Relaxed point defects in Mg3TeSe2 (Cmcm)

Each is one defect in a periodic cell, named by the atoms that it adds and removes. Nearby atoms may have rearranged, and its site needn't be the most stable one. Unless it was free, the lattice is the bulk crystal's, which may come from another functional.

Mg in place of one Se atom (Mg25Se15Te8, charge +4), loosely relaxed in r2SCAN+rVV10:
48
Lattice="0 6.8575 -6.5479 0 6.8575 6.5479 11.9015 0 0" pbc="T T T"
Te 5.841 5.576 -4.919
Se 1.923 5.701 -4.916
Se 9.896 5.749 -4.919
Mg 5.774 8.167 -4.919
Mg 11.816 6.919 -3.286
Mg 8.228 6.848 -3.244
Mg 1.887 10.41 -3.154
Mg 3.545 6.463 -3.08
Te 5.792 8.058 -2.039
Se 3.927 11.341 -1.785
Te 11.838 4.603 -1.741
Se 7.968 4.666 -1.738
Se 1.927 8.016 -1.685
Se 9.878 8.084 -1.631
Se 7.97 11.525 -1.559
Se 3.928 4.481 -1.5
Te 11.838 11.463 -1.545
Mg 6.184 3.859 -0.196
Mg 3.544 13.32 -0.204
Mg 9.788 3.522 -0.08
Mg 1.888 3.552 -0.129
Mg 11.815 0.065 -0.001
Mg 3.641 6.893 0.022
Mg 8.225 6.881 0.016
Mg 11.859 6.87 -0.023
Mg 2.09 10.211 0.014
Mg 5.886 10.158 -0.038
Mg 9.715 10.276 0.046
Te 0.026 2.349 1.633
Se 7.977 2.443 1.63
Se 1.938 5.656 1.631
Se 9.932 5.699 1.628
Te 5.912 5.9 1.63
Se 3.939 9.115 1.635
Se 7.829 9.119 1.624
Te 11.869 9.148 1.633
Mg 3.64 6.892 3.241
Mg 8.225 6.881 3.243
Mg 9.717 10.275 3.212
Mg 9.79 3.523 3.338
Mg 11.859 6.87 3.284
Mg 2.093 10.211 3.252
Mg 5.893 10.161 3.299
Mg 6.182 3.859 3.455
Se 1.928 8.017 4.95
Se 9.878 8.084 4.892
Te 5.783 8.059 5.297
Mg 8.224 6.846 6.501

Mg in place of one Se atom (Mg25Se15Te8, charge -2), relaxed in r2SCAN+rVV10:
48
Lattice="0 6.8575 -6.5479 0 6.8575 6.5479 11.9015 0 0" pbc="T T T"
Se 1.743 5.582 -4.91
Se 9.851 5.764 -4.921
Te 5.884 5.907 -4.931
Mg 5.941 3.527 -3.286
Mg 9.748 3.49 -3.272
Mg 11.771 6.842 -3.259
Mg 8.057 6.938 -3.272
Mg 2.535 9.983 -3.286
Mg 3.402 6.818 -3.236
Se 3.957 4.65 -1.768
Se 7.934 11.481 -1.666
Te 0.004 4.504 -1.62
Se 7.945 4.627 -1.634
Te 5.956 8.026 -1.595
Se 9.899 8.017 -1.637
Te 11.891 11.372 -1.646
Se 3.94 11.507 -1.519
Se 1.832 7.935 -1.443
Mg 8.054 0.077 -0.033
Mg 2.554 3.115 0.015
Mg 9.822 3.412 0.004
Mg 6.004 3.576 -0.029
Mg 3.769 6.835 0.001
Mg 8.093 6.968 -0.004
Mg 2.112 10.246 0.013
Mg 9.737 10.346 -0.02
Mg 5.931 10.372 -0.013
Mg 11.895 6.758 0.057
Mg 4.557 1.868 1.644
Se 8.075 2.318 1.624
Se 2.084 5.563 1.636
Se 9.911 5.73 1.63
Te 6.009 5.881 1.617
Te 11.823 9.127 1.627
Se 3.95 9.177 1.63
Se 7.943 9.27 1.634
Te 0.139 2.283 1.653
Mg 11.897 6.754 3.206
Mg 9.811 3.417 3.254
Mg 6.017 3.593 3.276
Mg 3.771 6.829 3.261
Mg 8.095 6.969 3.251
Mg 2.12 10.235 3.262
Se 1.831 7.924 4.709
Te 5.964 8.032 4.828
Se 9.906 8.017 4.902
Mg 3.41 6.829 6.508
Mg 11.772 6.857 6.53

Mg in place of one Se atom (Mg25Se15Te8, charge -4), relaxed in r2SCAN+rVV10:
48
Lattice="0 6.8575 -6.5479 0 6.8575 6.5479 11.9015 0 0" pbc="T T T"
Mg 3.508 6.861 -6.467
Se 1.724 5.521 -4.924
Te 6.055 5.721 -4.94
Se 9.885 5.724 -4.9
Mg 3.493 6.853 -3.376
Mg 2.487 10.162 -3.371
Mg 5.983 3.474 -3.292
Mg 9.737 3.465 -3.262
Mg 11.829 6.836 -3.26
Mg 8.067 6.913 -3.289
Mg 9.744 10.212 -3.328
Se 3.967 4.704 -1.838
Te 11.876 11.384 -1.681
Se 7.952 11.451 -1.703
Te 0.014 4.507 -1.601
Se 7.963 4.602 -1.595
Te 6.002 7.986 -1.573
Se 9.91 7.978 -1.639
Se 1.869 7.961 -1.511
Se 3.951 11.553 -1.451
Mg 8.081 0.056 -0.013
Mg 9.791 3.358 0.014
Mg 5.922 3.55 -0.019
Mg 3.776 6.856 -0.03
Mg 8.112 6.907 0.023
Mg 2.115 10.235 -0.014
Mg 5.987 10.311 0.006
Mg 9.722 10.329 -0.026
Mg 11.809 13.708 -0.001
Mg 2.49 3.325 0.104
Mg 0.027 6.813 0.051
Mg 4.344 2.065 1.637
Se 7.995 2.291 1.575
Se 9.934 5.676 1.613
Se 1.992 5.773 1.631
Te 5.959 5.852 1.636
Se 3.957 9.167 1.636
Se 8 9.175 1.628
Te 11.806 9.164 1.627
Te 0.02 2.268 1.67
Mg 0.013 6.821 3.212
Mg 8.119 6.905 3.235
Mg 5.868 3.561 3.31
Mg 3.771 6.858 3.295
Mg 2.125 10.236 3.274
Se 1.864 7.955 4.775
Te 6.003 7.996 4.836
Se 9.923 7.985 4.895

Mg in place of one Se atom (Mg25Se15Te8, charge +3, atomic moments summing to 0.3 μB), loosely relaxed in r2SCAN+rVV10:
48
Lattice="0 6.8575 -6.5479 0 6.8575 6.5479 11.9015 0 0" pbc="T T T"
Se 1.935 5.68 -4.912
Te 5.886 5.662 -4.913
Se 9.917 5.74 -4.912
Mg 5.497 8.314 -4.916
Mg 8.205 6.858 -3.253
Mg 11.834 6.889 -3.272
Mg 1.998 10.348 -3.189
Mg 3.583 6.527 -3.106
Te 5.87 8.013 -1.876
Se 7.977 4.644 -1.717
Te 11.877 4.571 -1.697
Se 1.948 8.004 -1.672
Se 3.951 11.352 -1.728
Se 9.905 8.066 -1.632
Te 11.876 11.431 -1.574
Se 7.978 11.5 -1.564
Se 3.953 4.495 -1.548
Mg 6.153 3.792 -0.191
Mg 3.582 13.383 -0.169
Mg 2 3.489 -0.083
Mg 9.778 3.504 -0.05
Mg 11.832 0.034 -0.001
Mg 11.868 6.843 -0.007
Mg 3.7 6.89 0.02
Mg 8.176 6.902 -0.004
Mg 2.126 10.213 0.013
Mg 5.919 10.188 -0.007
Mg 9.743 10.279 0.037
Te 0.029 2.327 1.639
Se 7.925 2.369 1.633
Se 1.974 5.653 1.635
Se 9.914 5.707 1.635
Te 5.935 5.861 1.636
Se 3.961 9.119 1.638
Se 7.865 9.146 1.636
Te 11.89 9.133 1.637
Mg 9.744 10.278 3.235
Mg 9.78 3.504 3.321
Mg 11.866 6.842 3.28
Mg 3.698 6.888 3.252
Mg 8.175 6.903 3.274
Mg 2.126 10.214 3.26
Mg 5.92 10.191 3.28
Mg 6.15 3.79 3.462
Se 1.947 8.004 4.946
Se 9.903 8.066 4.906
Te 5.865 8.014 5.148
Mg 8.203 6.857 6.523

Mg in place of one Se atom (Mg25Se15Te8, charge +1, atomic moments summing to 0.3 μB), relaxed in r2SCAN+rVV10:
48
Lattice="0 6.8575 -6.5479 0 6.8575 6.5479 11.9015 0 0" pbc="T T T"
Se 1.858 5.582 -4.894
Se 9.896 5.737 -4.917
Te 5.895 5.762 -4.896
Mg 11.832 6.838 -3.27
Mg 8.125 6.908 -3.278
Mg 2.219 10.229 -3.303
Mg 3.579 6.538 -3.172
Te 5.87 8.029 -1.771
Se 7.992 4.646 -1.685
Se 1.961 7.972 -1.655
Se 3.971 11.396 -1.665
Te 0.025 4.52 -1.634
Se 3.988 4.504 -1.57
Se 9.912 8.038 -1.641
Te 0.015 11.384 -1.64
Se 7.963 11.493 -1.603
Mg 6.206 3.726 -0.074
Mg 3.527 13.461 -0.081
Mg 8.12 0.048 -0.004
Mg 2.215 3.302 0.023
Mg 9.795 3.458 -0.012
Mg 11.892 6.813 0.001
Mg 3.759 6.884 0.013
Mg 8.143 6.942 -0.014
Mg 2.142 10.21 -0.008
Mg 5.944 10.268 0.007
Mg 9.761 10.308 0.007
Mg 4.764 1.799 1.606
Te 0.042 2.285 1.642
Se 7.992 2.328 1.624
Se 2.022 5.655 1.63
Se 9.918 5.719 1.631
Te 5.993 5.919 1.644
Se 3.968 9.145 1.642
Te 11.89 9.127 1.62
Se 7.922 9.197 1.651
Mg 11.887 6.806 3.246
Mg 9.776 3.465 3.28
Mg 3.75 6.88 3.268
Mg 8.149 6.933 3.281
Mg 2.138 10.204 3.278
Mg 5.953 10.265 3.286
Mg 9.774 10.303 3.256
Mg 6.112 3.706 3.358
Se 1.91 7.959 4.877
Se 9.906 8.039 4.908
Te 5.858 8.042 5.08
Mg 11.802 6.846 6.532

Mg in place of one Se atom (Mg25Se15Te8, charge -1, atomic moments summing to 0.3 μB), loosely relaxed in r2SCAN+rVV10:
48
Lattice="0 6.8575 -6.5479 0 6.8575 6.5479 11.9015 0 0" pbc="T T T"
Se 1.846 5.659 -4.917
Se 9.857 5.754 -4.916
Te 5.853 5.908 -4.929
Mg 5.931 3.497 -3.317
Mg 9.749 3.467 -3.275
Mg 11.799 6.842 -3.263
Mg 8.065 6.931 -3.273
Mg 2.436 10.032 -3.267
Mg 3.513 6.821 -3.167
Se 3.966 4.632 -1.753
Se 7.95 4.626 -1.664
Te 0.004 11.368 -1.653
Te 0.02 4.507 -1.628
Te 5.971 7.998 -1.561
Se 9.901 8.017 -1.641
Se 7.94 11.483 -1.626
Se 1.862 7.943 -1.469
Se 3.954 11.478 -1.546
Mg 6.017 3.588 -0.156
Mg 8.064 0.072 -0.021
Mg 2.439 3.189 -0.024
Mg 9.783 3.418 -0.003
Mg 3.762 6.841 0.024
Mg 11.893 6.778 0.044
Mg 8.104 6.937 0.004
Mg 2.129 10.258 0.014
Mg 5.925 10.344 0.023
Mg 9.743 10.328 -0.011
Mg 4.522 1.938 1.627
Te 0.088 2.289 1.647
Se 7.965 2.333 1.629
Se 2.055 5.572 1.634
Se 9.904 5.72 1.634
Te 5.968 5.785 1.624
Se 3.958 9.162 1.628
Se 7.923 9.242 1.634
Te 11.849 9.151 1.632
Mg 3.761 6.839 3.237
Mg 11.899 6.774 3.219
Mg 2.137 10.254 3.248
Mg 9.774 3.421 3.267
Mg 8.1 6.941 3.252
Mg 6.021 3.589 3.411
Se 1.861 7.935 4.737
Te 5.97 8.009 4.816
Se 9.898 8.018 4.909
Mg 3.518 6.812 6.426
Mg 11.797 6.849 6.532

Mg in place of one Se atom (Mg25Se15Te8, charge -3, atomic moments summing to 0.3 μB), relaxed in r2SCAN+rVV10:
48
Lattice="0 6.8575 -6.5479 0 6.8575 6.5479 11.9015 0 0" pbc="T T T"
Mg 3.488 6.849 -6.489
Se 1.74 5.535 -4.907
Te 6.002 5.733 -4.936
Se 9.871 5.747 -4.916
Mg 5.97 3.471 -3.301
Mg 9.743 3.474 -3.267
Mg 3.483 6.843 -3.341
Mg 11.812 6.843 -3.263
Mg 8.054 6.912 -3.289
Mg 2.491 10.135 -3.321
Mg 9.774 10.235 -3.32
Se 3.964 4.696 -1.82
Te 11.892 11.366 -1.666
Se 7.946 11.459 -1.692
Te 0.013 4.494 -1.605
Se 7.953 4.607 -1.616
Te 5.986 8.003 -1.584
Se 9.899 7.995 -1.65
Se 1.863 7.951 -1.5
Se 3.944 11.547 -1.463
Mg 5.939 3.59 -0.054
Mg 8.056 0.055 -0.019
Mg 2.505 3.28 0.049
Mg 9.794 3.377 0.016
Mg 0.009 6.788 0.046
Mg 3.78 6.856 -0.021
Mg 8.105 6.928 0.008
Mg 2.115 10.232 0.003
Mg 5.973 10.309 0.01
Mg 9.73 10.333 -0.027
Mg 4.42 2.022 1.639
Te 0.085 2.286 1.643
Se 8.008 2.302 1.604
Se 2.022 5.698 1.629
Se 9.921 5.698 1.624
Te 5.984 5.864 1.638
Te 11.808 9.136 1.624
Se 3.95 9.157 1.633
Se 7.99 9.198 1.634
Mg 0.004 6.792 3.22
Mg 8.104 6.928 3.247
Mg 5.906 3.598 3.332
Mg 3.77 6.859 3.284
Mg 2.125 10.226 3.269
Se 1.857 7.942 4.766
Te 5.977 8.016 4.836
Se 9.911 7.995 4.901
Mg 11.806 6.849 6.54

Mg in place of one Te atom (Mg25Se16Te7, charge +2), loosely relaxed in r2SCAN+rVV10:
48
Lattice="0 6.8575 -6.5479 0 6.8575 6.5479 11.9015 0 0" pbc="T T T"
Te 5.95 5.718 -4.911
Se 1.907 5.767 -4.908
Se 9.993 5.768 -4.914
Mg 3.794 6.816 -3.291
Mg 8.108 6.819 -3.292
Mg 0 6.931 -3.277
Mg 2.388 10.185 -3.151
Mg 5.951 10.303 -3.25
Mg 9.513 10.186 -3.149
Te 0 11.334 -1.77
Se 3.996 4.574 -1.69
Se 7.906 4.575 -1.692
Se 1.967 7.98 -1.676
Se 9.938 7.98 -1.677
Te 5.95 7.966 -1.647
Se 3.995 11.432 -1.582
Se 7.903 11.432 -1.584
Te 0.001 4.474 -1.501
Mg 2.388 3.327 -0.124
Mg 9.512 3.327 -0.124
Mg -0.001 0.075 0.004
Mg 5.949 3.445 -0.025
Mg 3.799 6.84 -0.033
Mg 8.104 6.84 -0.034
Mg 0 6.92 -0.044
Mg 5.95 10.237 0.034
Mg 2.157 10.295 0.021
Mg 9.745 10.299 0.019
Mg 3.792 13.675 0.018
Mg 8.106 13.674 0.017
Se 3.984 2.249 1.636
Se 7.916 2.25 1.639
Mg 0 3.781 1.637
Se 1.959 5.64 1.638
Se 9.942 5.639 1.636
Te 5.951 5.742 1.637
Se 3.93 9.094 1.64
Se 7.971 9.094 1.634
Te -0.001 9.177 1.637
Mg 5.949 10.236 3.241
Mg 3.796 6.839 3.308
Mg 8.102 6.84 3.307
Mg -0.001 6.92 3.318
Mg 2.155 10.298 3.255
Mg 9.744 10.295 3.254
Te 5.95 7.964 4.923
Se 9.934 7.98 4.95
Se 1.963 7.98 4.951

Mg in place of one Te atom (Mg25Se16Te7, charge +4), loosely relaxed in r2SCAN+rVV10:
48
Lattice="0 6.8575 -6.5479 0 6.8575 6.5479 11.9015 0 0" pbc="T T T"
Se 1.871 5.728 -4.917
Te 5.951 5.698 -4.911
Se 10.029 5.729 -4.904
Mg 3.819 6.813 -3.311
Mg 8.084 6.813 -3.31
Mg 0.001 6.593 -3.161
Mg 2.51 10.214 -3.109
Mg 9.39 10.215 -3.107
Te 11.9 11.2 -2.04
Se 4.016 4.588 -1.752
Se 7.884 4.59 -1.747
Se 1.943 7.95 -1.731
Te 5.952 7.985 -1.682
Se 9.957 7.951 -1.73
Se 4.017 11.447 -1.526
Se 7.884 11.446 -1.522
Te -0.001 4.339 -1.234
Mg 2.51 3.356 -0.167
Mg 9.39 3.358 -0.164
Mg 3.845 6.868 -0.072
Mg 8.056 6.867 -0.071
Mg 11.898 7.063 -0.084
Mg 11.899 13.451 -0.111
Mg 5.952 3.477 -0.044
Mg 2.22 10.232 0.027
Mg 5.948 10.218 0.047
Mg 9.679 10.232 0.03
Mg 3.818 13.671 0.036
Mg 8.082 13.671 0.037
Se 3.939 2.243 1.637
Se 7.961 2.243 1.638
Mg 0 4.441 1.637
Se 2.082 5.72 1.64
Te 5.951 5.722 1.637
Se 9.818 5.719 1.635
Se 3.954 9.065 1.635
Se 7.946 9.065 1.639
Te 0 9.241 1.637
Mg 2.222 10.231 3.244
Mg 5.952 10.22 3.226
Mg 9.68 10.231 3.247
Mg 5.949 3.477 3.318
Mg 3.844 6.866 3.345
Mg 8.056 6.868 3.346
Mg 0.002 7.064 3.359
Se 1.943 7.951 5.005
Te 5.949 7.987 4.952
Se 9.958 7.95 5.006

Mg in place of one Te atom (Mg25Se16Te7, charge -2, atomic moments summing to 0.6 μB), relaxed in r2SCAN+rVV10:
48
Lattice="0 6.8575 -6.5479 0 6.8575 6.5479 11.9015 0 0" pbc="T T T"
Se 2.056 5.68 -4.922
Te 5.95 5.747 -4.91
Se 9.845 5.681 -4.899
Mg 5.952 3.448 -3.268
Mg 2.17 3.455 -3.258
Mg 0.023 6.946 -3.348
Mg 3.783 6.857 -3.272
Mg 8.127 6.866 -3.254
Mg 5.935 10.267 -3.284
Mg 9.734 3.443 -3.249
Te 0.006 4.598 -1.668
Se 3.961 11.416 -1.685
Se 7.925 11.425 -1.666
Se 3.977 4.567 -1.608
Se 7.939 4.559 -1.589
Se 2.037 7.997 -1.592
Te 5.946 7.966 -1.611
Se 9.885 8.01 -1.594
Te 11.895 11.455 -1.606
Mg 5.965 3.409 0.011
Mg 0.006 6.876 -0.012
Mg 3.782 6.879 0.028
Mg 8.13 6.888 0.031
Mg 2.167 10.3 -0.024
Mg 5.949 10.306 -0.005
Mg 9.731 10.312 -0.016
Mg 11.879 0.088 0.075
Mg 2.196 3.395 0.083
Mg 9.717 3.358 0.094
Se 4.096 2.252 1.599
Mg 11.9 2.51 1.637
Te 5.951 5.741 1.637
Se 1.994 5.8 1.632
Se 9.906 5.801 1.642
Te -0.001 9.195 1.637
Se 3.993 9.185 1.639
Se 7.907 9.185 1.635
Se 7.803 2.251 1.676
Mg 2.183 3.357 3.18
Mg 9.704 3.396 3.19
Mg 3.771 6.887 3.243
Mg 8.119 6.88 3.246
Mg 11.894 6.876 3.286
Se 2.016 8.009 4.869
Te 5.955 7.966 4.886
Se 9.864 7.998 4.868
Mg 3.774 6.866 6.528
Mg 8.117 6.857 6.546

Mg in place of one Te atom (Mg25Se16Te7, charge -4), relaxed in r2SCAN+rVV10:
48
Lattice="0 6.8575 -6.5479 0 6.8575 6.5479 11.9015 0 0" pbc="T T T"
Mg 8.137 6.861 -6.538
Se 2.158 5.596 -4.943
Se 9.742 5.596 -4.879
Te 5.951 5.772 -4.91
Mg 11.887 7.034 -3.433
Mg 2.204 3.452 -3.277
Mg 5.957 3.461 -3.255
Mg 3.763 6.862 -3.284
Mg 5.926 10.218 -3.304
Mg 9.703 3.433 -3.24
Mg 8.136 6.864 -3.24
Te 0.009 4.691 -1.789
Se 3.969 11.407 -1.724
Se 7.914 11.413 -1.685
Se 3.987 4.557 -1.589
Te 5.942 7.936 -1.612
Se 2.051 8.006 -1.563
Se 7.932 4.549 -1.55
Se 9.85 8.026 -1.531
Te 11.89 11.55 -1.482
Mg 5.974 3.359 0.03
Mg 0.005 6.879 -0.025
Mg 3.778 6.875 0.03
Mg 2.198 10.29 -0.034
Mg 5.944 10.319 -0.019
Mg 9.696 10.31 0.004
Mg 2.075 3.368 0.071
Mg 9.815 3.382 0.114
Mg 8.123 6.883 0.06
Mg 0.014 0.177 0.16
Se 4.067 2.241 1.583
Mg -0.001 2.478 1.638
Te 5.949 5.718 1.636
Se 1.99 5.823 1.621
Te 0 9.198 1.638
Se 4.05 9.172 1.627
Se 7.851 9.173 1.647
Se 7.833 2.24 1.691
Se 9.911 5.823 1.653
Mg 2.086 3.382 3.161
Mg 9.825 3.368 3.204
Mg 3.776 6.883 3.214
Mg 8.122 6.875 3.244
Mg 11.896 6.879 3.3
Se 2.051 8.025 4.806
Se 9.848 8.006 4.837
Te 5.958 7.934 4.886
Mg 3.765 6.864 6.515

Mg in place of one Te atom (Mg25Se16Te7, charge +3, atomic moments summing to 0.3 μB), relaxed in r2SCAN+rVV10:
48
Lattice="0 6.8575 -6.5479 0 6.8575 6.5479 11.9015 0 0" pbc="T T T"
Te 5.951 5.707 -4.911
Se 1.89 5.756 -4.911
Se 10.011 5.756 -4.91
Mg 3.81 6.814 -3.298
Mg 8.092 6.815 -3.298
Mg -0.001 6.71 -3.197
Mg 2.436 10.195 -3.138
Mg 9.465 10.195 -3.137
Te 0 11.269 -1.884
Se 4.001 4.578 -1.714
Se 7.9 4.578 -1.713
Se 1.954 7.965 -1.709
Te 5.951 7.984 -1.662
Se 9.948 7.965 -1.709
Se 4.002 11.436 -1.561
Se 7.898 11.435 -1.559
Te -0.001 4.412 -1.392
Mg 2.435 3.338 -0.137
Mg 9.465 3.337 -0.135
Mg 3.822 6.858 -0.053
Mg 8.08 6.857 -0.052
Mg -0.001 6.985 -0.058
Mg 0 13.567 -0.077
Mg 5.95 3.466 -0.032
Mg 5.949 10.233 0.04
Mg 2.183 10.266 0.019
Mg 9.718 10.268 0.02
Mg 3.808 13.673 0.025
Mg 8.091 13.672 0.025
Se 3.965 2.247 1.637
Se 7.935 2.247 1.638
Mg -0.001 4.137 1.637
Se 2.007 5.697 1.638
Te 5.95 5.732 1.637
Se 9.893 5.697 1.637
Se 3.936 9.083 1.637
Se 7.964 9.083 1.637
Te 0 9.21 1.636
Mg 5.951 10.232 3.235
Mg 5.95 3.465 3.306
Mg 3.821 6.857 3.327
Mg 8.078 6.858 3.328
Mg 0 6.986 3.332
Mg 2.182 10.268 3.253
Mg 9.718 10.266 3.254
Te 5.949 7.984 4.94
Se 1.952 7.966 4.983
Se 9.947 7.965 4.983

Mg in place of one Te atom (Mg25Se16Te7, charge -1, atomic moments summing to 0.9 μB), relaxed in r2SCAN+rVV10:
48
Lattice="0 6.8575 -6.5479 0 6.8575 6.5479 11.9015 0 0" pbc="T T T"
Mg 0.001 6.914 -6.466
Se 2.043 5.663 -4.918
Se 9.857 5.663 -4.904
Te 5.951 5.757 -4.911
Mg 11.899 6.915 -3.356
Mg 2.178 3.436 -3.272
Mg 5.951 3.441 -3.276
Mg 9.721 3.432 -3.268
Mg 3.772 6.857 -3.273
Mg 8.13 6.862 -3.266
Te -0.001 4.593 -1.665
Se 3.979 11.433 -1.653
Se 3.982 4.576 -1.628
Se 7.921 4.575 -1.621
Se 2.009 8.011 -1.617
Te 5.949 7.974 -1.629
Se 9.893 8.012 -1.61
Te 0.001 11.449 -1.61
Se 7.918 11.434 -1.645
Mg 8.128 0 0
Mg 2.21 3.433 0.004
Mg 5.951 3.421 0.009
Mg 9.69 3.434 0.013
Mg 0.001 6.88 -0.018
Mg 3.776 6.877 0.012
Mg 8.125 6.878 0.017
Mg 2.179 10.289 -0.006
Mg 5.949 10.298 0.002
Mg 9.723 10.293 -0.002
Se 4.02 2.269 1.627
Se 7.881 2.269 1.647
Mg -0.001 2.484 1.637
Te 5.951 5.747 1.637
Se 1.985 5.754 1.635
Se 9.916 5.753 1.639
Te -0.001 9.182 1.638
Se 3.995 9.156 1.639
Se 7.906 9.156 1.636
Mg 2.211 3.434 3.261
Mg 5.949 3.42 3.266
Mg 9.69 3.432 3.27
Mg 3.776 6.878 3.257
Mg 8.125 6.878 3.263
Mg 11.899 6.88 3.293
Se 2.008 8.012 4.884
Te 5.952 7.975 4.904
Se 9.891 8.011 4.891
Mg 3.771 6.862 6.541

Mg in place of one Te atom (Mg25Se16Te7, charge -3, atomic moments summing to 0.3 μB), relaxed in r2SCAN+rVV10:
48
Lattice="0 6.8575 -6.5479 0 6.8575 6.5479 11.9015 0 0" pbc="T T T"
Se 2.063 5.702 -4.93
Se 9.836 5.702 -4.891
Te 5.949 5.765 -4.91
Mg 2.131 10.2 -3.354
Mg 2.176 3.473 -3.282
Mg 5.952 3.456 -3.261
Mg 9.731 3.454 -3.251
Mg 3.766 6.869 -3.277
Mg 11.882 7.077 -3.341
Mg 5.933 10.235 -3.292
Mg 9.78 10.183 -3.312
Mg 8.132 6.868 -3.241
Te 0.01 4.664 -1.754
Se 3.961 11.405 -1.702
Se 7.927 11.411 -1.67
Se 7.939 4.548 -1.571
Se 3.974 4.554 -1.603
Te 5.941 7.947 -1.607
Se 2.053 7.998 -1.547
Se 9.851 8.007 -1.518
Te 11.89 11.524 -1.521
Mg 8.133 0.012 0.004
Mg 2.122 3.326 0.039
Mg 5.968 3.377 0.018
Mg 0.009 6.859 -0.007
Mg 3.775 6.854 0.031
Mg 2.169 10.312 -0.023
Mg 5.948 10.314 -0.012
Mg 9.726 10.33 0.008
Mg 0.017 0.221 0.067
Mg 9.77 3.341 0.08
Mg 8.125 6.861 0.062
Se 4.074 2.251 1.59
Mg 0 2.528 1.637
Te 5.951 5.723 1.637
Se 1.982 5.751 1.62
Te 0 9.185 1.638
Se 4.004 9.192 1.629
Se 7.896 9.192 1.645
Se 7.827 2.251 1.684
Se 9.919 5.75 1.654
Mg 3.775 6.861 3.213
Mg 8.126 6.853 3.243
Mg 11.892 6.86 3.281
Se 2.049 8.007 4.792
Se 9.847 7.998 4.822
Te 5.958 7.945 4.881
Mg 3.768 6.868 6.515

One Se vacancy (Mg48Se31Te16, charge +2), relaxed in r2SCAN+rVV10:
95
Lattice="0 13.7149 0 -11.9015 6.8575 0 0 6.8575 13.0959" pbc="T T T"
Mg -5.953 17.111 0.002
Se -1.996 5.7 1.637
Te -6.004 5.766 1.637
Te 0 9.146 1.636
Te -11.819 9.166 1.637
Se -3.987 9.167 1.637
Se -9.92 12.503 1.637
Te -5.983 12.524 1.636
Se -1.973 12.576 1.636
Se -7.926 15.966 1.637
Se -3.963 15.992 1.637
Se -9.906 19.424 1.637
Mg -2.185 3.424 3.286
Mg -3.781 6.845 3.277
Mg -0.039 6.845 3.291
Mg -2.142 10.282 3.283
Mg -8.136 13.692 3.28
Mg -3.763 13.714 3.281
Mg -0.011 13.7 3.282
Mg -9.73 17.059 3.286
Mg -5.952 17.111 3.271
Mg -8.161 6.538 3.433
Mg -9.943 10.395 3.429
Mg -5.691 10.402 3.426
Te -6.011 7.979 4.82
Se -7.934 11.363 4.845
Se -1.998 7.99 4.911
Se -9.942 14.81 4.907
Te -5.949 14.786 4.9
Se -1.976 14.852 4.901
Te -11.885 18.232 4.905
Se -4.002 18.265 4.902
Se -9.897 21.704 4.853
Te -0.073 4.559 4.977
Se -3.91 11.443 4.973
Se -7.935 18.18 4.967
Mg -3.794 6.835 6.532
Mg -8.132 13.687 6.533
Mg -0.016 13.689 6.539
Mg -0.018 6.874 6.575
Mg -5.967 10.234 6.593
Mg -9.714 10.286 6.578
Mg -2.139 10.266 6.57
Mg -3.778 13.732 6.571
Mg -9.764 17.103 6.566
Mg -5.936 17.105 6.552
Mg -2.221 17.132 6.561
Mg -8.134 20.584 6.594
Se -1.992 5.714 8.185
Se -7.935 9.124 8.189
Se -3.987 9.126 8.165
Te -0.001 9.162 8.216
Se -9.93 12.568 8.181
Te -5.965 12.59 8.191
Se -1.992 12.571 8.184
Se -7.934 15.982 8.181
Se -3.987 15.983 8.204
Te -0.002 16.017 8.151
Se -9.931 19.424 8.188
Te -5.965 19.446 8.179
Mg -0.015 6.834 9.83
Mg -5.936 10.247 9.817
Mg -2.221 10.274 9.808
Mg -8.134 13.727 9.775
Mg -3.794 13.692 9.837
Mg -0.019 13.731 9.795
Mg -9.714 17.144 9.792
Mg -5.966 17.091 9.776
Mg -2.139 17.122 9.798
Mg -8.132 20.544 9.836
Mg -3.778 20.589 9.798
Mg -9.764 23.96 9.803
Se -7.935 11.322 11.403
Te -0.073 11.417 11.393
Se -3.91 18.3 11.395
Se -1.975 7.995 11.468
Se -4.002 11.407 11.467
Se -9.897 14.846 11.517
Se -1.998 14.847 11.458
Se -7.935 18.22 11.524
Te -5.95 21.644 11.467
Se -9.943 21.667 11.461
Te -11.885 25.089 11.461
Te -6.012 14.838 11.55
Mg -8.161 13.395 12.937
Mg -9.944 17.252 12.94
Mg -5.691 17.26 12.943
Mg -2.185 10.281 13.084
Mg -3.783 13.701 13.091
Mg -0.04 13.703 13.078
Mg -2.142 17.138 13.085
Mg -8.136 20.549 13.089
Mg -3.764 20.572 13.088
Mg -0.011 20.556 13.088
Mg -9.731 23.916 13.082
